Relaxed structures from a DFT study of these cases:
- a 2-atom In cluster on bare NiSi(010), in the setting Pnma, whose b is the shortest axis
- a single In adatom on bare NiSi(010), in the setting Pnma, whose b is the shortest axis
- a 3-atom In cluster on bare NiSi(010), in the setting Pnma, whose b is the shortest axis
- a 4-atom In cluster on bare NiSi(010), in the setting Pnma, whose b is the shortest axis

They can include metastable forms and reference structures, such as a clean host or a free molecule. Learned potentials proposed many of the starting structures, and made any amorphous part.

A slab (In4Ni40Si40), relaxed in r2SCAN+rVV10 with the first 32 atoms held:
84
Lattice="10.1792 0 0 0 11.0949 0 0 0 25.1" pbc="T T F"
Si 4.181 0.468 2
Si 9.271 0.468 2
Si 1.636 2.305 2
Si 6.726 2.305 2
Ni 5.048 3.819 2
Ni 10.138 3.819 2
Ni 2.504 4.502 2
Ni 7.593 4.502 2
Si 4.181 6.016 2
Si 9.271 6.016 2
Si 1.636 7.853 2
Si 6.726 7.853 2
Ni 5.048 9.367 2
Ni 10.138 9.367 2
Ni 2.504 10.049 2
Ni 7.593 10.049 2
Ni 2.586 1.046 3.674
Ni 7.676 1.046 3.674
Ni 0.041 1.728 3.674
Ni 5.131 1.728 3.674
Si 3.453 3.242 3.674
Si 8.543 3.242 3.674
Si 0.908 5.079 3.674
Si 5.998 5.079 3.674
Ni 2.586 6.593 3.674
Ni 7.676 6.593 3.674
Ni 0.041 7.276 3.674
Ni 5.131 7.276 3.674
Si 3.453 8.79 3.674
Si 8.543 8.79 3.674
Si 0.908 10.627 3.674
Si 5.998 10.627 3.674
Si 4.178 5.841 5.185
Si 9.262 5.831 5.175
Si 1.635 8.036 5.183
Si 6.727 8.021 5.187
Si 4.164 0.577 5.431
Si 9.247 0.584 5.435
Si 1.619 2.193 5.432
Ni 5.031 3.721 5.379
Ni 10.119 3.716 5.369
Ni 2.464 4.394 5.357
Ni 7.559 4.383 5.378
Ni 5.017 9.475 5.363
Ni 10.101 9.484 5.368
Ni 7.573 10.146 5.365
Ni 2.482 10.155 5.38
Si 6.71 2.184 5.45
Ni 2.578 6.614 6.605
Ni 7.677 6.598 6.613
Ni 0.034 7.255 6.578
Ni 5.14 7.253 6.61
Si 0.871 5.145 6.919
Si 5.971 5.14 6.932
Si 3.436 8.709 6.906
Si 8.511 8.717 6.91
Ni 0.018 1.677 7.243
Si 3.49 3.336 7.168
Si 8.588 3.334 7.19
Si 6.048 10.541 7.187
Si 0.904 10.579 7.194
Ni 2.548 1.112 7.264
Ni 7.658 1.108 7.281
Ni 5.095 1.664 7.256
Ni 2.47 4.963 8.508
Si 4.218 6.443 8.533
Si 9.397 6.423 8.544
Ni 5.019 8.901 8.52
Ni 10.101 8.9 8.507
Ni 7.575 4.962 8.56
Si 1.705 7.426 8.58
Si 6.847 7.466 8.562
Ni 2.408 9.653 8.591
Ni 5.014 4.191 8.701
Ni 10.095 4.218 8.696
Ni 7.542 9.653 8.669
Si 4.116 11.087 8.7
Si 6.701 2.708 8.8
Si 1.621 2.764 8.755
Si 9.267 11.084 8.823
In 3.943 2.286 10.198
In 9.213 2.309 10.196
In 6.595 0.269 10.362
In 6.081 5.489 10.815

A slab (In4Ni40Si40), relaxed in r2SCAN+rVV10 with the first 32 atoms held:
84
Lattice="10.1792 0 0 0 11.0949 0 0 0 25.1" pbc="T T F"
Si 4.181 0.468 2
Si 9.271 0.468 2
Si 1.636 2.305 2
Si 6.726 2.305 2
Ni 5.048 3.819 2
Ni 10.138 3.819 2
Ni 2.504 4.502 2
Ni 7.593 4.502 2
Si 4.181 6.016 2
Si 9.271 6.016 2
Si 1.636 7.853 2
Si 6.726 7.853 2
Ni 5.048 9.367 2
Ni 10.138 9.367 2
Ni 2.504 10.049 2
Ni 7.593 10.049 2
Ni 2.586 1.046 3.674
Ni 7.676 1.046 3.674
Ni 0.041 1.728 3.674
Ni 5.131 1.728 3.674
Si 3.453 3.242 3.674
Si 8.543 3.242 3.674
Si 0.908 5.079 3.674
Si 5.998 5.079 3.674
Ni 2.586 6.593 3.674
Ni 7.676 6.593 3.674
Ni 0.041 7.276 3.674
Ni 5.131 7.276 3.674
Si 3.453 8.79 3.674
Si 8.543 8.79 3.674
Si 0.908 10.627 3.674
Si 5.998 10.627 3.674
Si 4.176 5.841 5.184
Si 9.263 5.83 5.175
Si 1.635 8.036 5.183
Si 6.726 8.025 5.184
Si 4.163 0.578 5.433
Si 9.248 0.584 5.436
Si 1.619 2.192 5.434
Si 6.71 2.182 5.45
Ni 5.031 3.719 5.379
Ni 10.119 3.715 5.372
Ni 2.463 4.393 5.359
Ni 7.56 4.381 5.378
Ni 5.016 9.476 5.364
Ni 10.101 9.484 5.369
Ni 7.573 10.148 5.368
Ni 2.481 10.155 5.382
Ni 2.577 6.615 6.605
Ni 7.675 6.601 6.605
Ni 0.033 7.255 6.577
Ni 5.138 7.254 6.609
Si 0.872 5.146 6.924
Si 5.969 5.143 6.925
Si 3.435 8.71 6.91
Si 8.511 8.716 6.913
Ni 0.016 1.675 7.247
Si 3.486 3.334 7.17
Si 8.583 3.329 7.192
Si 6.047 10.536 7.193
Si 0.9 10.578 7.198
Ni 2.548 1.111 7.267
Ni 7.658 1.103 7.282
Ni 5.097 1.665 7.259
Ni 2.474 4.965 8.513
Si 4.23 6.439 8.544
Si 9.396 6.425 8.544
Ni 5.017 8.896 8.525
Ni 10.101 8.894 8.511
Ni 7.574 4.97 8.555
Si 1.711 7.425 8.584
Si 6.839 7.456 8.559
Ni 2.409 9.656 8.596
Ni 5.016 4.192 8.695
Ni 10.09 4.215 8.695
Ni 7.542 9.645 8.676
Si 4.118 11.089 8.708
Si 6.702 2.703 8.799
Si 1.617 2.764 8.761
Si 9.267 11.078 8.832
In 3.937 2.299 10.203
In 9.207 2.304 10.202
In 6.589 0.26 10.366
In 6.159 5.37 10.841

A slab (In4Ni40Si40), relaxed in r2SCAN+rVV10 with the first 32 atoms held:
84
Lattice="10.1792 0 0 0 11.0949 0 0 0 25.1" pbc="T T F"
Si 4.181 0.468 2
Si 9.271 0.468 2
Si 1.636 2.305 2
Si 6.726 2.305 2
Ni 5.048 3.819 2
Ni 10.138 3.819 2
Ni 2.504 4.502 2
Ni 7.593 4.502 2
Si 4.181 6.016 2
Si 9.271 6.016 2
Si 1.636 7.853 2
Si 6.726 7.853 2
Ni 5.048 9.367 2
Ni 10.138 9.367 2
Ni 2.504 10.049 2
Ni 7.593 10.049 2
Ni 2.586 1.046 3.674
Ni 7.676 1.046 3.674
Ni 0.041 1.728 3.674
Ni 5.131 1.728 3.674
Si 3.453 3.242 3.674
Si 8.543 3.242 3.674
Si 0.908 5.079 3.674
Si 5.998 5.079 3.674
Ni 2.586 6.593 3.674
Ni 7.676 6.593 3.674
Ni 0.041 7.276 3.674
Ni 5.131 7.276 3.674
Si 3.453 8.79 3.674
Si 8.543 8.79 3.674
Si 0.908 10.627 3.674
Si 5.998 10.627 3.674
Si 4.175 5.831 5.177
Si 9.275 5.832 5.183
Si 1.621 8.037 5.181
Si 6.722 8.045 5.176
Ni 2.459 4.394 5.341
Si 4.173 0.583 5.431
Si 9.243 0.583 5.437
Si 1.617 2.194 5.43
Si 6.715 2.193 5.434
Ni 5.025 3.707 5.39
Ni 10.115 3.714 5.38
Ni 7.559 4.391 5.355
Ni 5.015 9.491 5.383
Ni 10.095 9.485 5.374
Ni 2.486 10.156 5.373
Ni 7.57 10.152 5.374
Ni 2.571 6.609 6.583
Ni 7.676 6.616 6.565
Ni 0.03 7.252 6.611
Ni 5.127 7.255 6.574
Si 0.887 5.146 6.916
Si 5.976 5.155 6.903
Si 3.415 8.699 6.894
Si 8.502 8.732 6.942
Ni 2.566 1.102 7.239
Ni 7.646 1.109 7.246
Ni 5.104 1.693 7.243
Si 3.466 3.334 7.167
Si 8.539 3.304 7.184
Si 0.949 10.554 7.196
Si 6.057 10.553 7.226
Ni 10.177 1.66 7.268
Ni 2.467 4.962 8.52
Ni 7.56 4.993 8.506
Si 4.262 6.412 8.525
Si 6.849 7.404 8.536
Ni 5.029 8.826 8.498
Ni 10.114 8.91 8.512
Ni 4.984 4.2 8.643
Ni 10.054 4.182 8.597
Si 9.38 6.417 8.587
Si 1.708 7.417 8.565
Ni 2.459 9.649 8.612
Si 4.157 0.032 8.739
Si 1.55 2.708 8.713
Ni 7.527 9.644 8.733
Si 9.312 0.006 8.766
Si 6.723 2.804 8.818
In 3.81 2.433 10.156
In 7.389 0.787 10.351
In 5.414 9.515 10.888
In 5.113 0.941 12.341

A slab (In4Ni40Si40), relaxed in r2SCAN+rVV10 with the first 32 atoms held:
84
Lattice="10.1792 0 0 0 11.0949 0 0 0 25.1" pbc="T T F"
Si 4.181 0.468 2
Si 9.271 0.468 2
Si 1.636 2.305 2
Si 6.726 2.305 2
Ni 5.048 3.819 2
Ni 10.138 3.819 2
Ni 2.504 4.502 2
Ni 7.593 4.502 2
Si 4.181 6.016 2
Si 9.271 6.016 2
Si 1.636 7.853 2
Si 6.726 7.853 2
Ni 5.048 9.367 2
Ni 10.138 9.367 2
Ni 2.504 10.049 2
Ni 7.593 10.049 2
Ni 2.586 1.046 3.674
Ni 7.676 1.046 3.674
Ni 0.041 1.728 3.674
Ni 5.131 1.728 3.674
Si 3.453 3.242 3.674
Si 8.543 3.242 3.674
Si 0.908 5.079 3.674
Si 5.998 5.079 3.674
Ni 2.586 6.593 3.674
Ni 7.676 6.593 3.674
Ni 0.041 7.276 3.674
Ni 5.131 7.276 3.674
Si 3.453 8.79 3.674
Si 8.543 8.79 3.674
Si 0.908 10.627 3.674
Si 5.998 10.627 3.674
Si 4.176 0.289 5.184
Si 9.272 0.294 5.187
Si 1.635 2.469 5.189
Si 6.721 2.489 5.181
Ni 5.013 3.937 5.382
Ni 10.103 3.926 5.357
Ni 2.483 4.595 5.371
Ni 7.571 4.609 5.377
Si 4.151 6.134 5.438
Si 9.255 6.127 5.433
Si 6.712 7.745 5.431
Ni 5.03 9.266 5.368
Ni 10.122 9.269 5.373
Ni 2.467 9.936 5.364
Ni 7.559 9.943 5.36
Si 1.622 7.736 5.451
Ni 2.585 1.047 6.621
Ni 7.672 1.073 6.595
Ni 0.043 1.708 6.613
Ni 5.13 1.706 6.6
Si 3.414 3.16 6.913
Si 8.521 3.168 6.908
Si 0.881 10.684 6.934
Si 5.979 10.688 6.918
Si 0.948 4.994 7.177
Si 6.002 5.047 7.188
Ni 5.105 7.238 7.236
Si 3.477 8.883 7.187
Si 8.603 8.906 7.182
Ni 2.561 6.66 7.296
Ni 7.645 6.675 7.271
Ni 0.012 7.214 7.254
Si 4.301 0.825 8.531
Ni 5.019 3.348 8.517
Ni 10.099 3.372 8.514
Ni 7.566 10.537 8.53
Si 9.368 0.875 8.573
Si 1.672 1.863 8.554
Si 6.831 1.88 8.575
Ni 7.495 4.116 8.598
Ni 2.481 10.495 8.553
Ni 2.46 4.087 8.69
Si 9.208 5.551 8.706
Si 6.724 8.318 8.745
Ni 5.011 9.738 8.674
Ni 10.092 9.759 8.7
Si 4.182 5.555 8.807
Si 1.601 8.289 8.829
In 4.147 7.853 10.205
In 9.053 7.881 10.211
In 1.504 5.858 10.321
In 3.631 2.797 10.814

A slab (In4Ni40Si40), relaxed in RPBE with the first 32 atoms held:
84
Lattice="10.1792 0 0 0 11.0949 0 0 0 25.1" pbc="T T F"
Si 4.181 0.468 2
Si 9.271 0.468 2
Si 1.636 2.305 2
Si 6.726 2.305 2
Ni 5.048 3.819 2
Ni 10.138 3.819 2
Ni 2.504 4.502 2
Ni 7.593 4.502 2
Si 4.181 6.016 2
Si 9.271 6.016 2
Si 1.636 7.853 2
Si 6.726 7.853 2
Ni 5.048 9.367 2
Ni 10.138 9.367 2
Ni 2.504 10.049 2
Ni 7.593 10.049 2
Ni 2.586 1.046 3.674
Ni 7.676 1.046 3.674
Ni 0.041 1.728 3.674
Ni 5.131 1.728 3.674
Si 3.453 3.242 3.674
Si 8.543 3.242 3.674
Si 0.908 5.079 3.674
Si 5.998 5.079 3.674
Ni 2.586 6.593 3.674
Ni 7.676 6.593 3.674
Ni 0.041 7.276 3.674
Ni 5.131 7.276 3.674
Si 3.453 8.79 3.674
Si 8.543 8.79 3.674
Si 0.908 10.627 3.674
Si 5.998 10.627 3.674
Si 4.189 5.889 5.286
Si 9.273 5.87 5.272
Si 1.652 7.996 5.28
Si 6.733 7.982 5.284
Ni 5.024 3.711 5.444
Ni 10.11 3.704 5.446
Ni 2.469 4.393 5.424
Ni 7.558 4.374 5.438
Ni 5.017 9.48 5.425
Ni 10.101 9.483 5.423
Ni 2.476 10.167 5.443
Ni 7.564 10.157 5.438
Si 4.176 0.62 5.521
Si 9.259 0.619 5.52
Si 6.719 2.14 5.54
Si 1.63 2.155 5.52
Ni 2.6 6.623 6.8
Ni 7.695 6.599 6.793
Ni 0.057 7.254 6.761
Ni 5.156 7.256 6.81
Si 8.53 8.758 7.047
Si 0.893 5.103 7.061
Si 5.982 5.095 7.07
Si 3.45 8.768 7.055
Si 3.488 3.377 7.314
Si 8.564 3.36 7.332
Si 0.902 10.519 7.321
Si 6.03 10.492 7.329
Ni 2.556 1.1 7.409
Ni 7.658 1.09 7.444
Ni 0.016 1.673 7.4
Ni 5.104 1.672 7.415
Ni 2.471 4.98 8.768
Ni 7.57 4.978 8.805
Si 9.425 6.431 8.782
Si 4.271 6.456 8.812
Si 1.752 7.414 8.844
Si 6.866 7.426 8.816
Ni 5.008 8.881 8.793
Ni 10.092 8.866 8.771
Ni 2.41 9.661 8.819
Si 4.139 0.026 8.919
Si 1.628 2.722 8.937
Ni 5.014 4.199 8.908
Ni 10.094 4.203 8.888
Ni 7.542 9.639 8.873
Si 9.283 0.006 9.001
Si 6.708 2.678 9.008
In 3.906 2.327 10.54
In 9.195 2.312 10.532
In 6.574 0.192 10.733
In 6.174 5.33 11.252

A slab (In4Ni40Si40), relaxed in RPBE with the first 32 atoms held:
84
Lattice="10.1792 0 0 0 11.0949 0 0 0 25.1" pbc="T T F"
Si 4.181 0.468 2
Si 9.271 0.468 2
Si 1.636 2.305 2
Si 6.726 2.305 2
Ni 5.048 3.819 2
Ni 10.138 3.819 2
Ni 2.504 4.502 2
Ni 7.593 4.502 2
Si 4.181 6.016 2
Si 9.271 6.016 2
Si 1.636 7.853 2
Si 6.726 7.853 2
Ni 5.048 9.367 2
Ni 10.138 9.367 2
Ni 2.504 10.049 2
Ni 7.593 10.049 2
Ni 2.586 1.046 3.674
Ni 7.676 1.046 3.674
Ni 0.041 1.728 3.674
Ni 5.131 1.728 3.674
Si 3.453 3.242 3.674
Si 8.543 3.242 3.674
Si 0.908 5.079 3.674
Si 5.998 5.079 3.674
Ni 2.586 6.593 3.674
Ni 7.676 6.593 3.674
Ni 0.041 7.276 3.674
Ni 5.131 7.276 3.674
Si 3.453 8.79 3.674
Si 8.543 8.79 3.674
Si 0.908 10.627 3.674
Si 5.998 10.627 3.674
Si 4.182 5.88 5.279
Si 9.29 5.882 5.288
Si 1.634 7.981 5.286
Si 6.736 7.996 5.276
Ni 10.108 3.706 5.449
Ni 2.462 4.395 5.409
Ni 7.559 4.394 5.419
Ni 5.018 9.489 5.434
Ni 10.101 9.477 5.431
Ni 2.481 10.158 5.437
Ni 7.569 10.158 5.438
Si 4.183 0.621 5.521
Si 9.263 0.619 5.526
Si 1.626 2.159 5.514
Si 6.726 2.161 5.519
Ni 5.016 3.702 5.462
Ni 2.594 6.611 6.798
Ni 7.698 6.621 6.772
Ni 0.056 7.247 6.822
Ni 5.146 7.26 6.774
Si 3.43 8.752 7.044
Si 0.901 5.091 7.068
Si 5.992 5.115 7.05
Si 8.528 8.779 7.081
Si 8.536 3.349 7.314
Si 3.457 3.377 7.314
Si 0.932 10.503 7.318
Si 6.05 10.502 7.338
Ni 2.567 1.088 7.38
Ni 7.651 1.097 7.388
Ni 0.005 1.665 7.432
Ni 5.111 1.698 7.407
Ni 10.058 4.158 8.823
Ni 2.458 4.977 8.791
Ni 7.555 5.003 8.771
Si 4.306 6.425 8.789
Si 1.741 7.411 8.839
Si 6.888 7.415 8.803
Ni 5.021 8.82 8.775
Ni 10.104 8.902 8.787
Ni 2.452 9.66 8.834
Si 4.179 0.051 8.901
Si 1.593 2.676 8.923
Ni 4.989 4.2 8.858
Si 9.425 6.413 8.855
Ni 7.536 9.664 8.918
Si 9.312 0.043 8.96
Si 6.747 2.77 9.005
In 3.867 2.398 10.51
In 7.227 0.717 10.656
In 4.979 9.5 11.294
In 5.129 1.009 13.003
